Relaxed crystal structures

CaIn2O2 (P-3m1), relaxed in r2SCAN:
{"group": "P-3m1", "cell": {"a": 3.707, "c": 8.167}, "sites": [["Ca", "1a", 0, 0, 0], ["In", "2d", "1/3", "2/3", 0.3821], ["O", "2d", "1/3", "2/3", 0.1379]]}

CaIn2O2 (P-3m1), relaxed in r2SCAN:
{"group": "P-3m1", "cell": {"a": 3.352, "c": 9.182}, "sites": [["Ca", "1a", 0, 0, 0], ["O", "2d", "1/3", "2/3", 0.1462], ["In", "2d", "2/3", "1/3", 0.3156]]}

CaIn2O2 (P-3m1), relaxed in r2SCAN:
{"group": "P-3m1", "cell": {"a": 3.37, "c": 17.411}, "sites": [["In", "1a", 0, 0, 0], ["O", "2d", "1/3", "2/3", 0.0675], ["Ca", "2d", "2/3", "1/3", 0.1665], ["O", "2c", 0, 0, 0.2264], ["In", "2d", "1/3", "2/3", 0.3368], ["In", "1b", 0, 0, 0.5]]}

Ca3In3O4 (P-3m1), no spin, relaxed in r2SCAN:
{"group": "P-3m1", "cell": {"a": 3.368, "c": 17.049}, "sites": [["Ca", "1a", 0, 0, 0], ["O", "2d", "1/3", "2/3", 0.0815], ["Ca", "2d", "2/3", "1/3", 0.163], ["O", "2c", 0, 0, 0.2414], ["In", "2d", "1/3", "2/3", 0.3327], ["In", "1b", 0, 0, 0.5]]}

CaIn2O2 (Cm), relaxed in r2SCAN:
{"group": "Cm", "cell": {"a": 10.927, "b": 3.212, "c": 19.902, "beta": 91.85}, "sites": [["O", "2a", 0, 0, 0], ["Ca", "2a", 0.6526, 0, 0.0045], ["O", "2a", 0.2759, 0, 0.0709], ["In", "2a", 0.9079, 0, 0.094], ["O", "2a", 0.5322, 0, 0.1356], ["Ca", "2a", 0.1793, 0, 0.1706], ["O", "2a", 0.825, 0, 0.1991], ["Ca", "2a", 0.444, 0, 0.2456], ["O", "2a", 0.0953, 0, 0.2794], ["In", "2a", 0.6762, 0, 0.3462], ["In", "2a", -0.073, 0, 0.4167], ["In", "2a", 0.1744, 0, 0.5042], ["In", "2a", -0.1013, 0, 0.5724], ["In", "2a", 0.6195, 0, 0.6525], ["In", "2a", 0.4052, 0, 0.7537], ["O", "2a", 0.7986, 0, 0.8041], ["Ca", "2a", 0.1521, 0, 0.8321], ["O", "2a", 0.5076, 0, 0.8616], ["In", "2a", 0.8927, 0, 0.9105], ["O", "2a", 0.2615, 0, 0.9284]]}

Ca3In2O6 (Cmcm), no spin, relaxed in r2SCAN:
{"group": "Cmcm", "cell": {"a": 3.212, "b": 10.905, "c": 16.608}, "sites": [["O", "4c", 0, 0.2037, 0.25], ["Ca", "4c", 0, 0.8549, 0.25], ["O", "8f", 0, 0.4732, 0.1638], ["In", "8f", 0, 0.1041, 0.1401], ["O", "8f", 0, 0.7195, 0.0872], ["Ca", "8f", 0, 0.3675, 0.0464], ["O", "4a", 0, 0, 0]]}

CaIn2O4 (Cmcm), no spin, relaxed in r2SCAN:
{"group": "Cmcm", "cell": {"a": 3.202, "b": 10.571, "c": 10.459}, "sites": [["O", "4c", 0, 0.4568, 0.25], ["Ca", "4c", 0, 0.1117, 0.25], ["O", "8f", 0, 0.7273, 0.1125], ["In", "8f", 0, 0.3659, 0.0724], ["O", "4a", 0, 0, 0]]}

CaIn2O2 (Cm), relaxed in r2SCAN:
{"group": "Cm", "cell": {"a": 10.864, "b": 3.254, "c": 75.916, "beta": 90.86}, "sites": [["O", "2a", 0, 0, 0], ["Ca", "2a", 0.6518, 0, 0.0013], ["O", "2a", 0.2757, 0, 0.0192], ["In", "2a", 0.9132, 0, 0.0245], ["O", "2a", 0.5504, 0, 0.0338], ["In", "2a", 0.1851, 0, 0.0441], ["O", "2a", 0.8226, 0, 0.0496], ["O", "2a", 0.0938, 0, 0.0681], ["Ca", "2a", 0.4423, 0, 0.0684], ["O", "2a", 0.824, 0, 0.0868], ["In", "2a", 0.188, 0, 0.0924], ["O", "2a", 0.5538, 0, 0.1018], ["In", "2a", 0.9206, 0, 0.1118], ["O", "2a", 0.2847, 0, 0.1173], ["O", "2a", 0.0162, 0, 0.1358], ["Ca", "2a", 0.6677, 0, 0.136], ["O", "2a", 0.2896, 0, 0.1545], ["In", "2a", 0.9267, 0, 0.1601], ["O", "2a", 0.5628, 0, 0.1696], ["In", "2a", 0.1982, 0, 0.1795], ["O", "2a", 0.8352, 0, 0.185], ["O", "2a", 0.1079, 0, 0.2036], ["Ca", "2a", 0.4563, 0, 0.2037], ["O", "2a", 0.8394, 0, 0.2222], ["In", "2a", 0.2029, 0, 0.2277], ["O", "2a", 0.5695, 0, 0.2376], ["In", "2a", 0.9351, 0, 0.2473], ["O", "2a", 0.2985, 0, 0.2526], ["O", "2a", 0.0287, 0, 0.2716], ["Ca", "2a", 0.6793, 0, 0.2708], ["O", "2a", 0.3005, 0, 0.29], ["In", "2a", 0.9298, 0, 0.2955], ["O", "2a", 0.5492, 0, 0.3066], ["Ca", "2a", 0.1962, 0, 0.3155], ["O", "2a", 0.8325, 0, 0.3255], ["Ca", "2a", 0.4688, 0, 0.3355], ["O", "2a", 0.1075, 0, 0.345], ["Ca", "2a", 0.7447, 0, 0.3548], ["O", "2a", 0.3827, 0, 0.3645], ["Ca", "2a", 1.0208, 0, 0.3743], ["O", "2a", 0.6586, 0, 0.384], ["Ca", "2a", 0.2965, 0, 0.3937], ["O", "2a", 0.9344, 0, 0.4034], ["Ca", "2a", 0.5723, 0, 0.4132], ["O", "2a", 0.2104, 0, 0.4229], ["Ca", "2a", 0.8481, 0, 0.4327], ["O", "2a", 0.4858, 0, 0.4422], ["Ca", "2a", 0.1242, 0, 0.4521], ["O", "2a", 0.7605, 0, 0.4622], ["Ca", "2a", 0.4, 0, 0.4715], ["O", "2a", 1.0394, 0, 0.4809], ["Ca", "2a", 0.6693, 0, 0.4914], ["O", "2a", 0.3151, 0, 0.4995], ["In", "2a", 0.9265, 0, 0.5132], ["In", "2a", 0.1709, 0, 0.5386], ["In", "2a", 0.4377, 0, 0.5578], ["In", "2a", 0.709, 0, 0.5778], ["In", "2a", 0.9772, 0, 0.5964], ["In", "2a", 0.2425, 0, 0.6162], ["In", "2a", 0.5069, 0, 0.6354], ["In", "2a", 0.7727, 0, 0.6551], ["In", "2a", 1.038, 0, 0.6746], ["In", "2a", 0.3036, 0, 0.6946], ["In", "2a", 0.5701, 0, 0.7139], ["In", "2a", 0.8357, 0, 0.7337], ["In", "2a", 0.1013, 0, 0.7528], ["In", "2a", 0.3657, 0, 0.773], ["In", "2a", 0.6301, 0, 0.7921], ["In", "2a", 0.8966, 0, 0.8124], ["In", "2a", 0.1633, 0, 0.8308], ["In", "2a", 0.4297, 0, 0.8519], ["In", "2a", 0.1676, 0, 0.8719], ["In", "2a", 0.9044, 0, 0.8908], ["In", "2a", 0.6465, 0, 0.9102], ["In", "2a", 0.4118, 0, 0.9351], ["O", "2a", 0.8053, 0, 0.9492], ["Ca", "2a", 0.157, 0, 0.9564], ["O", "2a", 0.5135, 0, 0.9644], ["In", "2a", 0.895, 0, 0.9763], ["O", "2a", 0.2642, 0, 0.9819]]}

CaIn2O2 (Cm), relaxed in r2SCAN:
{"group": "Cm", "cell": {"a": 10.929, "b": 3.218, "c": 15.646, "beta": 105.31}, "sites": [["O", "2a", 0, 0, 0], ["Ca", "2a", 0.3489, 0, 0.0044], ["O", "2a", 0.7623, 0, 0.0891], ["In", "2a", 0.1438, 0, 0.1225], ["O", "2a", 0.5435, 0, 0.1773], ["Ca", "2a", 0.9147, 0, 0.2213], ["O", "2a", 0.2863, 0, 0.2605], ["Ca", "2a", 0.6898, 0, 0.3237], ["O", "2a", 1.0595, 0, 0.3637], ["In", "2a", 0.4785, 0, 0.4371], ["In", "2a", 0.219, 0, 0.5916], ["In", "2a", 0.5005, 0, 0.6501], ["In", "2a", 0.781, 0, 0.7789], ["In", "2a", 0.0499, 0, 0.8762], ["O", "2a", 0.6952, 0, 0.8958]]}

Ca2In2O5 (Cmcm), no spin, relaxed in r2SCAN:
{"group": "Cmcm", "cell": {"a": 3.187, "b": 10.818, "c": 13.625}, "sites": [["O", "4c", 0, 0.8364, 0.25], ["Ca", "4c", 0, 0.49, 0.25], ["O", "8f", 0, 0.1046, 0.1447], ["In", "8f", 0, 0.7373, 0.1151], ["O", "8f", 0, 0.3522, 0.0485], ["Ca", "4a", 0, 0, 0]]}

CaIn2O2 (Cm), relaxed in r2SCAN:
{"group": "Cm", "cell": {"a": 10.849, "b": 3.259, "c": 71.116, "beta": 87.88}, "sites": [["O", "2a", 0, 0, 0], ["Ca", "2a", 0.6524, 0, 0.0015], ["O", "2a", 0.2691, 0, 0.0201], ["In", "2a", 0.9052, 0, 0.026], ["O", "2a", 0.5395, 0, 0.0361], ["In", "2a", 0.1698, 0, 0.047], ["O", "2a", 0.8054, 0, 0.0527], ["O", "2a", 0.0703, 0, 0.0726], ["Ca", "2a", 0.4189, 0, 0.0729], ["O", "2a", 0.7939, 0, 0.0925], ["In", "2a", 0.1558, 0, 0.0985], ["O", "2a", 0.5182, 0, 0.1086], ["In", "2a", 0.8815, 0, 0.1192], ["O", "2a", 0.2435, 0, 0.1252], ["O", "2a", 0.9683, 0, 0.1449], ["Ca", "2a", 0.6196, 0, 0.1452], ["O", "2a", 0.2349, 0, 0.1648], ["In", "2a", 0.87, 0, 0.1708], ["O", "2a", 0.5026, 0, 0.181], ["In", "2a", 0.1344, 0, 0.1915], ["O", "2a", 0.7694, 0, 0.1975], ["O", "2a", 0.0353, 0, 0.2173], ["Ca", "2a", 0.3838, 0, 0.2175], ["O", "2a", 0.76, 0, 0.2372], ["In", "2a", 0.1216, 0, 0.2431], ["O", "2a", 0.4846, 0, 0.2536], ["In", "2a", 0.8467, 0, 0.264], ["O", "2a", 0.2082, 0, 0.2697], ["O", "2a", 0.9315, 0, 0.2899], ["Ca", "2a", 0.5823, 0, 0.2891], ["O", "2a", 0.1967, 0, 0.3096], ["In", "2a", 0.8239, 0, 0.3156], ["O", "2a", 0.4394, 0, 0.3274], ["Ca", "2a", 0.0832, 0, 0.3368], ["O", "2a", 0.716, 0, 0.3476], ["Ca", "2a", 0.3486, 0, 0.3582], ["O", "2a", 0.9838, 0, 0.3684], ["Ca", "2a", 0.6175, 0, 0.3788], ["O", "2a", 0.2519, 0, 0.3893], ["Ca", "2a", 0.8864, 0, 0.3997], ["O", "2a", 0.5208, 0, 0.41], ["Ca", "2a", 0.1551, 0, 0.4204], ["O", "2a", 0.7895, 0, 0.4308], ["Ca", "2a", 0.4238, 0, 0.4412], ["O", "2a", 0.0584, 0, 0.4516], ["Ca", "2a", 0.6926, 0, 0.462], ["O", "2a", 0.3268, 0, 0.4723], ["Ca", "2a", 0.9616, 0, 0.4828], ["O", "2a", 0.5943, 0, 0.4936], ["Ca", "2a", 0.2303, 0, 0.5035], ["O", "2a", 0.8664, 0, 0.5135], ["Ca", "2a", 0.492, 0, 0.5248], ["O", "2a", 0.1354, 0, 0.5335], ["In", "2a", 0.7406, 0, 0.5482], ["In", "2a", -0.026, 0, 0.5748], ["In", "2a", 0.7043, 0, 0.5952], ["In", "2a", 0.4334, 0, 0.6158], ["In", "2a", 0.1668, 0, 0.6368], ["In", "2a", 0.8959, 0, 0.6576], ["In", "2a", 0.6245, 0, 0.6785], ["In", "2a", 0.3515, 0, 0.6994], ["In", "2a", 0.0796, 0, 0.7203], ["In", "2a", 0.8079, 0, 0.7408], ["In", "2a", 0.5372, 0, 0.7622], ["In", "2a", 0.2677, 0, 0.7831], ["In", "2a", -0.0022, 0, 0.8041], ["In", "2a", 0.7272, 0, 0.8248], ["In", "2a", 0.4568, 0, 0.8451], ["In", "2a", 0.186, 0, 0.8662], ["In", "2a", 0.9162, 0, 0.886], ["In", "2a", 0.6479, 0, 0.9091], ["In", "2a", 0.3855, 0, 0.9273], ["In", "2a", 0.1488, 0, 0.9528], ["In", "2a", 0.9058, 0, 0.9737], ["O", "2a", 0.2689, 0, 0.9793]]}

CaIn2O2 (Ibam), relaxed in r2SCAN:
{"group": "Ibam", "cell": {"a": 5.826, "b": 10.388, "c": 6.433}, "sites": [["Ca", "4a", 0, 0, 0.25], ["O", "8j", 0.1012, 0.145, 0], ["In", "8j", -0.0268, 0.3438, 0]]}

Tl2CaO2 (P-3m1), no spin, relaxed in r2SCAN:
{"group": "P-3m1", "cell": {"a": 3.469, "c": 9.391}, "sites": [["Ca", "1a", 0, 0, 0], ["O", "2d", "1/3", "2/3", 0.1381], ["Tl", "2d", "2/3", "1/3", 0.3068]]}

Tl2CaO2 (Cm), no spin, relaxed in r2SCAN:
{"group": "Cm", "cell": {"a": 11.179, "b": 3.35, "c": 73.429, "beta": 87.47}, "sites": [["O", "2a", 0, 0, 0], ["Ca", "2a", 0.6469, 0, 0.0024], ["O", "2a", 0.2578, 0, 0.0192], ["Tl", "2a", 0.9036, 0, 0.0255], ["O", "2a", 0.5398, 0, 0.0356], ["Tl", "2a", 0.1676, 0, 0.0463], ["O", "2a", 0.8141, 0, 0.0524], ["O", "2a", 0.0644, 0, 0.0717], ["Ca", "2a", 0.4179, 0, 0.0715], ["O", "2a", 0.8026, 0, 0.0904], ["Tl", "2a", 0.1544, 0, 0.097], ["O", "2a", 0.5182, 0, 0.1078], ["Tl", "2a", 0.8795, 0, 0.1174], ["O", "2a", 0.2319, 0, 0.1239], ["O", "2a", 0.9669, 0, 0.1431], ["Ca", "2a", 0.6136, 0, 0.1424], ["O", "2a", 0.2167, 0, 0.1617], ["Tl", "2a", 0.8611, 0, 0.1682], ["O", "2a", 0.4895, 0, 0.1795], ["Tl", "2a", 0.1241, 0, 0.1886], ["O", "2a", 0.7676, 0, 0.1951], ["O", "2a", 0.0226, 0, 0.2144], ["Ca", "2a", 0.3762, 0, 0.2135], ["O", "2a", 0.7638, 0, 0.233], ["Tl", "2a", 0.1144, 0, 0.2394], ["O", "2a", 0.4807, 0, 0.2512], ["Tl", "2a", 0.839, 0, 0.26], ["O", "2a", 0.1901, 0, 0.2662], ["O", "2a", 0.9224, 0, 0.286], ["Ca", "2a", 0.5676, 0, 0.2835], ["O", "2a", 0.1703, 0, 0.305], ["Tl", "2a", 0.8014, 0, 0.3107], ["O", "2a", 0.4165, 0, 0.3236], ["Ca", "2a", 0.0563, 0, 0.3318], ["O", "2a", 0.6822, 0, 0.3433], ["Ca", "2a", 0.3162, 0, 0.3524], ["O", "2a", 0.9499, 0, 0.3625], ["Ca", "2a", 0.5827, 0, 0.3721], ["O", "2a", 0.2166, 0, 0.3825], ["Ca", "2a", 0.8502, 0, 0.3919], ["O", "2a", 0.4833, 0, 0.4023], ["Ca", "2a", 0.1173, 0, 0.4117], ["O", "2a", 0.7504, 0, 0.4221], ["Ca", "2a", 0.3843, 0, 0.4315], ["O", "2a", 0.0176, 0, 0.4419], ["Ca", "2a", 0.6515, 0, 0.4514], ["O", "2a", 0.2844, 0, 0.4617], ["Ca", "2a", 0.9185, 0, 0.471], ["O", "2a", 0.5505, 0, 0.4817], ["Ca", "2a", 0.1862, 0, 0.4913], ["O", "2a", 0.8202, 0, 0.501], ["Ca", "2a", 0.4522, 0, 0.5104], ["O", "2a", 0.0787, 0, 0.5197], ["Tl", "2a", 0.7056, 0, 0.5334], ["Tl", "2a", -0.0401, 0, 0.5614], ["Tl", "2a", 0.6877, 0, 0.5837], ["Tl", "2a", 0.4152, 0, 0.6047], ["Tl", "2a", 0.1465, 0, 0.6266], ["Tl", "2a", 0.88, 0, 0.6479], ["Tl", "2a", 0.6138, 0, 0.6695], ["Tl", "2a", 0.3475, 0, 0.6912], ["Tl", "2a", 0.0805, 0, 0.7128], ["Tl", "2a", 0.8142, 0, 0.734], ["Tl", "2a", 0.5479, 0, 0.7556], ["Tl", "2a", 0.2818, 0, 0.7769], ["Tl", "2a", 0.0153, 0, 0.7986], ["Tl", "2a", 0.748, 0, 0.8202], ["Tl", "2a", 0.481, 0, 0.8418], ["Tl", "2a", 0.2157, 0, 0.863], ["Tl", "2a", 0.9494, 0, 0.8845], ["Tl", "2a", 0.6802, 0, 0.9067], ["Tl", "2a", 0.4152, 0, 0.9281], ["Tl", "2a", 0.1551, 0, 0.9526], ["Tl", "2a", 0.8979, 0, 0.9736], ["O", "2a", 0.2448, 0, 0.9802]]}

CaIn2O2 (P21/c), relaxed in r2SCAN:
{"group": "P2_1/c", "cell": {"a": 36.353, "b": 6.734, "c": 5.769, "beta": 93.53}, "sites": [["Ca", "4e", 0.1298, 0.1223, 0.1351], ["Ca", "4e", 0.2085, 0.1254, 0.8353], ["Ca", "4e", 0.2099, 0.6255, 0.8313], ["Ca", "4e", 0.2886, 0.622, 0.5317], ["In", "4e", 0.0431, 0.1193, 0.7584], ["In", "4e", 0.0429, 0.6301, 0.7693], ["In", "4e", 0.1331, 0.6238, 0.1352], ["In", "4e", 0.2853, 0.1234, 0.5309], ["In", "4e", 0.3757, 0.131, 0.8958], ["In", "4e", 0.3755, 0.6216, 0.9122], ["In", "4e", 0.4614, 0.6244, 0.9096], ["In", "4e", 0.4625, 0.1248, 0.9102], ["O", "4e", 0.103, 0.1095, 0.7752], ["O", "4e", 0.1048, 0.6445, 0.8031], ["O", "4e", 0.1713, 0.1149, 0.4907], ["O", "4e", 0.171, 0.6331, 0.4779], ["O", "4e", 0.2465, 0.1324, 0.188], ["O", "4e", 0.2463, 0.6156, 0.1763], ["O", "4e", 0.313, 0.1448, 0.8629], ["O", "4e", 0.3151, 0.6098, 0.8913]]}

CaIn2O2 (P-3m1), no spin, relaxed in r2SCAN:
{"group": "P-3m1", "cell": {"a": 3.389, "c": 18.168}, "sites": [["In", "1a", 0, 0, 0], ["O", "2d", "1/3", "2/3", 0.0638], ["Ca", "2d", "2/3", "1/3", 0.1595], ["O", "2c", 0, 0, 0.2131], ["In", "2c", 0, 0, 0.3311], ["In", "1b", 0, 0, 0.5]]}
